Relaxed structures from a DFT study of MoO2Cl2 adsorbed on Mo(321) precovered with 10.8 H per nm²

They can include metastable forms and reference structures, such as a clean host or a free molecule. Learned potentials proposed many of the starting structures, and made any amorphous part.

A slab (Cl2H12Mo67O2), relaxed in rev-vdW-DF2 with the first 30 atoms held:
83
Lattice="9.9571 0 0 -1.9914 11.1768 0 0 0 25" pbc="T T F"
Mo 0 0 6
Mo 7.966 1.863 6
Mo 5.974 3.726 6
Mo 3.983 5.588 6
Mo 1.991 7.451 6
Mo 0 9.314 6
Mo 2.987 0.532 6.841
Mo 0.996 2.395 6.841
Mo 8.961 4.258 6.841
Mo 6.97 6.121 6.841
Mo 4.978 7.983 6.841
Mo 2.987 9.846 6.841
Mo 5.974 1.065 7.683
Mo 3.983 2.927 7.683
Mo 1.991 4.79 7.683
Mo 0 6.653 7.683
Mo 7.966 8.516 7.683
Mo 5.974 10.379 7.683
Mo 8.961 1.597 8.525
Mo 6.97 3.46 8.525
Mo 4.978 5.322 8.525
Mo 2.987 7.185 8.525
Mo 0.996 9.048 8.525
Mo -0.996 10.911 8.525
Mo 3.983 0.266 9.366
Mo 1.991 2.129 9.366
Mo 0 3.992 9.366
Mo 7.966 5.854 9.366
Mo 5.974 7.717 9.366
Mo 3.983 9.58 9.366
Mo 6.992 0.796 10.213
Mo 4.999 2.651 10.19
Mo 2.979 4.527 10.187
Mo 0.995 6.394 10.226
Mo -0.98 8.259 10.214
Mo 6.992 10.123 10.214
Mo 0.033 1.306 11.048
Mo 3.996 6.896 11.022
Mo 8.011 3.201 11.079
Mo 6.021 5.049 11.064
Mo 2.028 8.734 11.081
Mo 0.047 10.625 11.06
Mo 2.96 1.841 11.908
Mo 1.026 3.734 11.905
Mo -0.99 5.597 11.881
Mo 7.022 7.449 11.856
Mo 4.987 9.302 11.889
Mo 3.014 11.151 11.889
Mo 3.984 4.178 12.645
Mo 5.957 2.337 12.717
Mo 7.986 9.79 12.741
Mo 7.985 0.494 12.751
Mo 0.016 7.919 12.775
Mo 1.988 6.02 12.864
Mo 4.988 6.702 13.448
Mo 8.962 3.002 13.477
Mo 0.997 10.354 13.533
Mo 1.046 1.066 13.554
Mo 2.992 8.524 13.606
Mo 6.9 4.776 13.652
H 9.142 1.213 14.147
H 7.134 2.938 14.175
Mo 7.903 7.197 14.307
H 1.08 8.615 14.328
Mo 5.963 9.014 14.347
H -0.811 10.489 14.3
Mo 3.914 10.915 14.301
Mo 4.061 1.647 14.375
Mo 1.853 3.37 14.449
Mo -0.136 5.319 14.401
O 3.192 6.684 14.622
H 5.793 10.946 14.633
Mo 3.968 4.845 15.011
H 2.059 10.995 15.011
H 6.005 7.284 15.06
H 4.162 9.221 15.185
H 1.092 1.832 15.26
H 7.584 8.801 15.284
H 5.572 1.189 15.445
H -0.962 6.46 15.632
O 3.542 3.006 15.716
Cl 6.159 4.636 16.127
Cl 1.014 4.651 16.423

A slab (Cl2H12Mo67O2), relaxed in rev-vdW-DF2 with the first 30 atoms held:
83
Lattice="9.9571 0 0 -1.9914 11.1768 0 0 0 25" pbc="T T F"
Mo 0 0 6
Mo 7.966 1.863 6
Mo 5.974 3.726 6
Mo 3.983 5.588 6
Mo 1.991 7.451 6
Mo 0 9.314 6
Mo 2.987 0.532 6.841
Mo 0.996 2.395 6.841
Mo 8.961 4.258 6.841
Mo 6.97 6.121 6.841
Mo 4.978 7.983 6.841
Mo 2.987 9.846 6.841
Mo 5.974 1.065 7.683
Mo 3.983 2.927 7.683
Mo 1.991 4.79 7.683
Mo 0 6.653 7.683
Mo 7.966 8.516 7.683
Mo 5.974 10.379 7.683
Mo 8.961 1.597 8.525
Mo 6.97 3.46 8.525
Mo 4.978 5.322 8.525
Mo 2.987 7.185 8.525
Mo 0.996 9.048 8.525
Mo -0.996 10.911 8.525
Mo 3.983 0.266 9.366
Mo 1.991 2.129 9.366
Mo 0 3.992 9.366
Mo 7.966 5.854 9.366
Mo 5.974 7.717 9.366
Mo 3.983 9.58 9.366
Mo 6.992 0.796 10.213
Mo 4.999 2.651 10.19
Mo 2.979 4.527 10.187
Mo 0.995 6.394 10.227
Mo -0.98 8.259 10.214
Mo 6.992 10.123 10.214
Mo 0.033 1.306 11.048
Mo 3.996 6.896 11.023
Mo 8.01 3.201 11.079
Mo 6.021 5.049 11.064
Mo 2.028 8.733 11.081
Mo 0.047 10.624 11.06
Mo 2.96 1.841 11.907
Mo 1.026 3.734 11.905
Mo -0.99 5.597 11.882
Mo 7.022 7.449 11.856
Mo 4.987 9.302 11.889
Mo 3.014 11.151 11.889
Mo 3.983 4.178 12.644
Mo 5.957 2.336 12.717
Mo 7.986 9.79 12.741
Mo 7.984 0.493 12.751
Mo 0.016 7.919 12.775
Mo 1.988 6.019 12.864
Mo 4.988 6.702 13.448
Mo 8.962 3.001 13.476
Mo 0.998 10.353 13.532
Mo 1.046 1.065 13.554
Mo 2.992 8.523 13.607
Mo 6.9 4.775 13.652
H 9.142 1.212 14.146
H 7.135 2.935 14.175
Mo 7.901 7.196 14.308
H 1.081 8.614 14.328
Mo 5.962 9.014 14.347
H -0.811 10.49 14.3
Mo 3.914 10.915 14.302
Mo 4.061 1.647 14.376
Mo 1.852 3.369 14.45
Mo -0.135 5.318 14.401
O 3.194 6.684 14.623
H 5.793 10.946 14.632
Mo 3.968 4.844 15.011
H 2.059 10.996 15.012
H 6.005 7.284 15.061
H 4.165 9.223 15.186
H 1.092 1.83 15.26
H 7.582 8.799 15.285
H 5.573 1.188 15.446
H -0.956 6.468 15.63
O 3.541 3.006 15.716
Cl 6.161 4.636 16.126
Cl 1.006 4.642 16.425

A slab (Cl2H12Mo67O2), relaxed in rev-vdW-DF2 with the first 30 atoms held:
83
Lattice="9.9571 0 0 -1.9914 11.1768 0 0 0 25" pbc="T T F"
Mo 0 0 6
Mo 7.966 1.863 6
Mo 5.974 3.726 6
Mo 3.983 5.588 6
Mo 1.991 7.451 6
Mo 0 9.314 6
Mo 2.987 0.532 6.841
Mo 0.996 2.395 6.841
Mo 8.961 4.258 6.841
Mo 6.97 6.121 6.841
Mo 4.978 7.983 6.841
Mo 2.987 9.846 6.841
Mo 5.974 1.065 7.683
Mo 3.983 2.927 7.683
Mo 1.991 4.79 7.683
Mo 0 6.653 7.683
Mo 7.966 8.516 7.683
Mo 5.974 10.379 7.683
Mo 8.961 1.597 8.525
Mo 6.97 3.46 8.525
Mo 4.978 5.322 8.525
Mo 2.987 7.185 8.525
Mo 0.996 9.048 8.525
Mo -0.996 10.911 8.525
Mo 3.983 0.266 9.366
Mo 1.991 2.129 9.366
Mo 0 3.992 9.366
Mo 7.966 5.854 9.366
Mo 5.974 7.717 9.366
Mo 3.983 9.58 9.366
Mo 6.985 0.801 10.207
Mo 4.994 2.658 10.198
Mo 3.006 4.522 10.212
Mo 1.01 6.387 10.211
Mo -0.981 8.256 10.19
Mo 6.976 10.12 10.213
Mo 0.027 10.619 11.035
Mo 0.04 1.331 11.071
Mo 8.012 3.194 11.094
Mo 6.024 5.041 11.064
Mo 4.021 6.887 11.059
Mo 2.027 8.751 11.053
Mo 3.008 1.852 11.908
Mo 1.039 3.727 11.902
Mo -0.948 5.592 11.865
Mo 6.99 7.432 11.883
Mo 4.978 9.318 11.865
Mo 2.966 11.157 11.909
Mo 0.022 7.926 12.747
Mo 7.934 9.784 12.684
Mo 7.935 0.503 12.769
Mo 5.982 2.344 12.752
Mo 4.028 4.21 12.752
Mo 1.992 6.061 12.774
Mo 0.999 1.086 13.479
Mo 4.985 6.722 13.536
Mo 3.001 8.506 13.546
Mo 0.945 10.309 13.531
Mo 8.979 2.976 13.583
Mo 7.033 4.845 13.566
H -0.916 10.447 14.14
H 9.071 1.17 14.17
Mo -0.021 5.383 14.322
H 3.1 6.746 14.289
Mo 8.005 7.244 14.33
H 1.141 8.573 14.32
Mo 3.942 10.854 14.283
Mo 3.781 1.386 14.404
Mo 1.992 3.508 14.397
Mo 5.944 8.973 14.364
O 5.184 4.993 14.577
H 5.831 10.891 14.621
H 0.48 2.456 14.799
Mo 5.542 3.107 15.132
H 6.096 7.289 15.13
H 4.084 9.178 15.166
H 0.94 11.127 15.24
H 7.57 8.847 15.294
O 3.56 3.118 15.571
H 1.243 4.762 15.587
H -0.725 6.56 15.614
Cl 7.854 3.566 15.861
Cl 5.526 0.957 16.408

A slab (Cl2H12Mo67O2), relaxed in rev-vdW-DF2 with the first 30 atoms held:
83
Lattice="9.9571 0 0 -1.9914 11.1768 0 0 0 25" pbc="T T F"
Mo 0 0 6
Mo 7.966 1.863 6
Mo 5.974 3.726 6
Mo 3.983 5.588 6
Mo 1.991 7.451 6
Mo 0 9.314 6
Mo 2.987 0.532 6.841
Mo 0.996 2.395 6.841
Mo 8.961 4.258 6.841
Mo 6.97 6.121 6.841
Mo 4.978 7.983 6.841
Mo 2.987 9.846 6.841
Mo 5.974 1.065 7.683
Mo 3.983 2.927 7.683
Mo 1.991 4.79 7.683
Mo 0 6.653 7.683
Mo 7.966 8.516 7.683
Mo 5.974 10.379 7.683
Mo 8.961 1.597 8.525
Mo 6.97 3.46 8.525
Mo 4.978 5.322 8.525
Mo 2.987 7.185 8.525
Mo 0.996 9.048 8.525
Mo -0.996 10.911 8.525
Mo 3.983 0.266 9.366
Mo 1.991 2.129 9.366
Mo 0 3.992 9.366
Mo 7.966 5.854 9.366
Mo 5.974 7.717 9.366
Mo 3.983 9.58 9.366
Mo 6.978 0.792 10.209
Mo 4.992 2.664 10.22
Mo 3.009 4.52 10.221
Mo 1.009 6.389 10.186
Mo -0.98 8.255 10.207
Mo 6.977 10.116 10.2
Mo 8.005 3.185 11.047
Mo 4.013 6.906 11.047
Mo 0.038 10.622 11.048
Mo 0.046 1.315 11.063
Mo 6.004 5.046 11.06
Mo 2.039 8.748 11.073
Mo 3.003 1.866 11.931
Mo 1.009 3.739 11.925
Mo -0.973 5.579 11.879
Mo 6.995 7.455 11.864
Mo 4.987 9.28 11.891
Mo 2.985 11.153 11.88
Mo 7.955 0.452 12.72
Mo 6.01 2.351 12.743
Mo -0.021 7.93 12.733
Mo 7.959 9.822 12.734
Mo 4.072 4.234 12.789
Mo 2.021 6.073 12.766
Mo 0.964 1.005 13.533
Mo 8.931 2.901 13.512
Mo 7.057 4.825 13.511
Mo 5.073 6.722 13.525
Mo 1.006 10.373 13.495
Mo 3.015 8.448 13.642
H 8.871 1.155 14.247
H 1.088 8.616 14.165
Mo 3.963 1.645 14.341
H 7.148 3.135 14.313
Mo 1.833 3.422 14.348
Mo 8.003 7.251 14.302
Mo 5.955 9.063 14.342
H -0.852 10.435 14.276
Mo 3.957 10.859 14.292
Mo -0.034 5.439 14.426
H 5.79 1.598 14.717
H 0.26 2.55 14.856
O 3.804 3.726 14.859
H 2.144 1.64 15.047
H 8.083 5.424 15.065
Mo 2.972 5.654 15.146
H 2.094 11.092 15.082
H -0.449 6.995 15.408
H 7.297 8.464 15.567
H 5.128 10.184 15.622
O 1.274 4.812 15.82
Cl 5.25 6.059 15.893
Cl 2.517 7.823 16.113

A slab (Cl2H12Mo67O2), relaxed in rev-vdW-DF2 with the first 30 atoms held:
83
Lattice="9.9571 0 0 -1.9914 11.1768 0 0 0 25" pbc="T T F"
Mo 0 0 6
Mo 7.966 1.863 6
Mo 5.974 3.726 6
Mo 3.983 5.588 6
Mo 1.991 7.451 6
Mo 0 9.314 6
Mo 2.987 0.532 6.841
Mo 0.996 2.395 6.841
Mo 8.961 4.258 6.841
Mo 6.97 6.121 6.841
Mo 4.978 7.983 6.841
Mo 2.987 9.846 6.841
Mo 5.974 1.065 7.683
Mo 3.983 2.927 7.683
Mo 1.991 4.79 7.683
Mo 0 6.653 7.683
Mo 7.966 8.516 7.683
Mo 5.974 10.379 7.683
Mo 8.961 1.597 8.525
Mo 6.97 3.46 8.525
Mo 4.978 5.322 8.525
Mo 2.987 7.185 8.525
Mo 0.996 9.048 8.525
Mo -0.996 10.911 8.525
Mo 3.983 0.266 9.366
Mo 1.991 2.129 9.366
Mo 0 3.992 9.366
Mo 7.966 5.854 9.366
Mo 5.974 7.717 9.366
Mo 3.983 9.58 9.366
Mo 6.987 0.8 10.198
Mo 4.983 2.663 10.204
Mo 3.003 4.541 10.21
Mo 1.009 6.398 10.215
Mo -0.973 8.252 10.217
Mo 6.986 10.108 10.203
Mo 0.03 1.303 11.038
Mo 0.039 10.612 11.036
Mo 7.999 3.183 11.051
Mo 6.02 5.056 11.084
Mo 4.021 6.901 11.088
Mo 2.028 8.746 11.076
Mo 2.979 1.869 11.906
Mo 1.016 3.718 11.878
Mo -0.956 5.573 11.885
Mo 7.017 7.441 11.898
Mo 4.999 9.312 11.879
Mo 2.99 11.163 11.875
Mo 7.964 0.468 12.729
Mo 5.954 2.298 12.721
Mo 4.038 4.182 12.736
Mo 7.98 9.809 12.742
Mo 2.007 6.028 12.811
Mo 0.025 7.937 12.803
Mo 1.018 0.963 13.507
Mo 8.912 2.911 13.497
Mo 1.075 10.407 13.537
Mo 6.94 4.769 13.571
Mo 4.967 6.722 13.571
Mo 3.022 8.542 13.559
H 9.079 1.109 14.183
Mo 7.893 7.207 14.229
H 7.122 3 14.27
H 1.214 8.664 14.287
Mo 5.911 9.06 14.321
H -0.78 10.405 14.274
Mo 3.964 10.973 14.336
Mo 4.002 1.705 14.395
Mo 1.745 3.258 14.35
Mo 0.02 5.273 14.432
O 5.076 4.929 14.541
H -0.155 7.194 14.586
H -0.06 3.534 15.136
H 8.114 5.459 15.073
H 2.039 11.046 15.069
H 1.323 1.668 15.233
Mo 3.179 5.327 15.164
H 5.569 1.307 15.415
H 7.237 8.411 15.52
O 3.326 3.348 15.596
H 5.254 10.334 15.562
Cl 3.984 7.599 15.879
Cl 1.234 5.86 16.573
